Relaxed crystal structures

AlSi3 (P63/mmc), relaxed in r2SCAN:
{"group": "P6_3/mmc", "cell": {"a": 3.848, "c": 26.809}, "sites": [["Al", "4f", "1/3", "2/3", 0.1653], ["Si", "4e", 0, 0, 0.044], ["Si", "4f", "1/3", "2/3", 0.0737], ["Si", "4f", "1/3", "2/3", 0.7076]]}

AlSi3 (I-42d), relaxed in r2SCAN:
{"group": "I-42d", "cell": {"a": 5.654, "c": 10.854}, "sites": [["Al", "4a", 0, 0, 0], ["Si", "4b", 0, 0, 0.5], ["Si", "8d", 0.268, 0.25, 0.125]]}

AlSi3 (R3m), relaxed in r2SCAN:
{"group": "R3m", "cell": {"a": 3.828, "c": 20.267}, "sites": [["Al", "3a", 0, 0, 0], ["Si", "3a", 0, 0, 0.1213], ["Si", "3a", 0, 0, 0.4952], ["Si", "3a", 0, 0, 0.61]]}

AlSi3 (Pmma), relaxed in r2SCAN:
{"group": "Pmma", "cell": {"a": 3.891, "b": 3.864, "c": 40.906}, "sites": [["Si", "2e", 0.25, 0, 0.0165], ["Si", "2f", 0.25, 0.5, 0.0497], ["Si", "2f", 0.75, 0.5, 0.0827], ["Si", "2e", 0.75, 0, 0.1159], ["Si", "2e", 0.25, 0, 0.1489], ["Si", "2f", 0.25, 0.5, 0.1821], ["Si", "2f", 0.75, 0.5, 0.215], ["Si", "2e", 0.75, 0, 0.2483], ["Si", "2e", 0.25, 0, 0.2812], ["Si", "2f", 0.25, 0.5, 0.3144], ["Si", "2f", 0.75, 0.5, 0.3474], ["Si", "2e", 0.75, 0, 0.3822], ["Al", "2e", 0.25, 0, 0.4225], ["Al", "2f", 0.75, 0.5, 0.4277], ["Al", "2f", 0.25, 0.5, 0.4738], ["Al", "2e", 0.75, 0, 0.4763]]}

AlSi3 (P-1), relaxed in r2SCAN:
{"group": "P-1", "cell": {"a": 3.808, "b": 5.486, "c": 30.38, "alpha": 92.22, "beta": 89.71, "gamma": 90.47}, "sites": [["Si", "2i", -0.0021, 0.131, 0.0317], ["Si", "2i", 0.4996, 0.3825, 0.0317], ["Si", "2i", -0.0029, 0.896, 0.0951], ["Si", "2i", 0.4955, 0.6445, 0.0951], ["Si", "2i", -0.007, 0.158, 0.1585], ["Si", "2i", 0.4947, 0.4095, 0.1585], ["Si", "2i", -0.0078, 0.9227, 0.2218], ["Si", "2i", 0.4905, 0.6718, 0.2219], ["Si", "2i", -0.0129, 0.1866, 0.2849], ["Si", "2i", 0.4898, 0.4344, 0.285], ["Si", "2i", -0.0106, 0.9528, 0.348], ["Si", "2i", 0.483, 0.6963, 0.3479], ["Al", "2i", 0.2109, 0.1099, 0.4216], ["Al", "2i", 0.2762, 0.599, 0.4235], ["Al", "2i", 0.7555, 0.3688, 0.4743], ["Al", "2i", 0.7422, 0.8697, 0.4737]]}

AlSi3 (Imma), relaxed in r2SCAN:
{"group": "Imma", "cell": {"a": 3.86, "b": 3.878, "c": 82.18}, "sites": [["Al", "4e", 0, 0.25, 0.2112], ["Al", "4e", 0, 0.25, 0.2628], ["Al", "4e", 0, 0.25, 0.7134], ["Al", "4e", 0, 0.25, 0.7621], ["Si", "4e", 0, 0.25, 0.0082], ["Si", "4e", 0, 0.25, 0.0742], ["Si", "4e", 0, 0.25, 0.1402], ["Si", "4e", 0, 0.25, 0.3433], ["Si", "4e", 0, 0.25, 0.4092], ["Si", "4e", 0, 0.25, 0.4752], ["Si", "4e", 0, 0.25, 0.5412], ["Si", "4e", 0, 0.25, 0.6072], ["Si", "4e", 0, 0.25, 0.6732], ["Si", "4e", 0, 0.25, 0.8092], ["Si", "4e", 0, 0.25, 0.8762], ["Si", "4e", 0, 0.25, 0.9422]]}

AlSi3 (Pmma), relaxed in r2SCAN:
{"group": "Pmma", "cell": {"a": 3.882, "b": 3.871, "c": 102.005}, "sites": [["Si", "2e", 0.25, 0, 0.0066], ["Si", "2f", 0.25, 0.5, 0.0199], ["Si", "2f", 0.75, 0.5, 0.0332], ["Si", "2e", 0.75, 0, 0.0465], ["Si", "2e", 0.25, 0, 0.0597], ["Si", "2f", 0.25, 0.5, 0.073], ["Si", "2f", 0.75, 0.5, 0.0863], ["Si", "2e", 0.75, 0, 0.0996], ["Si", "2e", 0.25, 0, 0.1128], ["Si", "2f", 0.25, 0.5, 0.1261], ["Si", "2f", 0.75, 0.5, 0.1394], ["Si", "2e", 0.75, 0, 0.1527], ["Si", "2e", 0.25, 0, 0.1659], ["Si", "2f", 0.25, 0.5, 0.1792], ["Si", "2f", 0.75, 0.5, 0.1925], ["Si", "2e", 0.75, 0, 0.2058], ["Si", "2e", 0.25, 0, 0.219], ["Si", "2f", 0.25, 0.5, 0.2323], ["Si", "2f", 0.75, 0.5, 0.2456], ["Si", "2e", 0.75, 0, 0.2589], ["Si", "2e", 0.25, 0, 0.2721], ["Si", "2f", 0.25, 0.5, 0.2854], ["Si", "2f", 0.75, 0.5, 0.2987], ["Si", "2e", 0.75, 0, 0.312], ["Si", "2e", 0.25, 0, 0.3252], ["Si", "2f", 0.25, 0.5, 0.3385], ["Si", "2f", 0.75, 0.5, 0.3518], ["Si", "2e", 0.75, 0, 0.365], ["Si", "2e", 0.25, 0, 0.3783], ["Si", "2f", 0.25, 0.5, 0.3923], ["Al", "2f", 0.75, 0.5, 0.4087], ["Al", "2e", 0.25, 0, 0.4106], ["Al", "2f", 0.25, 0.5, 0.4302], ["Al", "2e", 0.75, 0, 0.4295], ["Al", "2f", 0.75, 0.5, 0.4498], ["Al", "2e", 0.25, 0, 0.45], ["Al", "2f", 0.25, 0.5, 0.47], ["Al", "2e", 0.75, 0, 0.4698], ["Al", "2f", 0.75, 0.5, 0.4899], ["Al", "2e", 0.25, 0, 0.49]]}

Al7Si8 (P-3), no spin, relaxed in r2SCAN:
{"group": "P-3", "cell": {"a": 7.581, "c": 16.559}, "sites": [["Si", "2d", "2/3", "1/3", 0.017], ["Si", "6g", 0.17, 0.3295, 0.0266], ["Si", "2d", "2/3", "1/3", 0.1581], ["Si", "6g", 0.1721, 0.3304, 0.1697], ["Si", "2c", 0, 0, 0.2274], ["Si", "6g", 0.4963, 0.0075, 0.2156], ["Al", "2d", "1/3", "2/3", 0.3678], ["Al", "6g", 0.4752, 0.09, 0.361], ["Al", "6g", 0.1868, 0.2348, 0.3631], ["Al", "1b", 0, 0, 0.5], ["Al", "6g", 0.1404, 0.4291, 0.5027]]}

Al4Si13 (R3m), no spin, relaxed in r2SCAN:
{"group": "R3m", "cell": {"a": 7.922, "c": 19.306}, "sites": [["Al", "3a", 0, 0, 0], ["Al", "9b", 0.1675, 0.8325, 0.0728], ["Si", "9b", 0.8335, 0.1665, 0.8925], ["Si", "9b", 0.1619, 0.8381, 0.9385], ["Si", "9b", 0.1735, 0.8265, 0.4373], ["Si", "3a", 0, 0, 0.1237], ["Si", "3a", 0, 0, 0.6032], ["Si", "3a", 0, 0, 0.2444], ["Si", "3a", 0, 0, 0.7284]]}

AlSi3 (Imma), relaxed in r2SCAN:
{"group": "Imma", "cell": {"a": 3.87, "b": 3.88, "c": 204.151}, "sites": [["Si", "4e", 0, 0.25, 0.0033], ["Si", "4e", 0, 0.25, 0.49], ["Si", "4e", 0, 0.25, 0.5166], ["Si", "4e", 0, 0.25, 0.9768], ["Si", "4e", 0, 0.25, 0.0299], ["Si", "4e", 0, 0.25, 0.4635], ["Si", "4e", 0, 0.25, 0.5431], ["Si", "4e", 0, 0.25, 0.9502], ["Si", "4e", 0, 0.25, 0.0564], ["Si", "4e", 0, 0.25, 0.437], ["Si", "4e", 0, 0.25, 0.5697], ["Si", "4e", 0, 0.25, 0.9237], ["Si", "4e", 0, 0.25, 0.0829], ["Si", "4e", 0, 0.25, 0.4104], ["Si", "4e", 0, 0.25, 0.5962], ["Si", "4e", 0, 0.25, 0.8972], ["Si", "4e", 0, 0.25, 0.1095], ["Si", "4e", 0, 0.25, 0.3839], ["Si", "4e", 0, 0.25, 0.6227], ["Si", "4e", 0, 0.25, 0.8706], ["Si", "4e", 0, 0.25, 0.136], ["Si", "4e", 0, 0.25, 0.3574], ["Si", "4e", 0, 0.25, 0.6493], ["Si", "4e", 0, 0.25, 0.8441], ["Si", "4e", 0, 0.25, 0.1625], ["Si", "4e", 0, 0.25, 0.3308], ["Si", "4e", 0, 0.25, 0.6758], ["Si", "4e", 0, 0.25, 0.8176], ["Si", "4e", 0, 0.25, 0.1891], ["Si", "4e", 0, 0.25, 0.3039], ["Al", "4e", 0, 0.25, 0.7043], ["Al", "4e", 0, 0.25, 0.2053], ["Al", "4e", 0, 0.25, 0.285], ["Al", "4e", 0, 0.25, 0.7853], ["Al", "4e", 0, 0.25, 0.7249], ["Al", "4e", 0, 0.25, 0.225], ["Al", "4e", 0, 0.25, 0.265], ["Al", "4e", 0, 0.25, 0.7651], ["Al", "4e", 0, 0.25, 0.745], ["Al", "4e", 0, 0.25, 0.245]]}
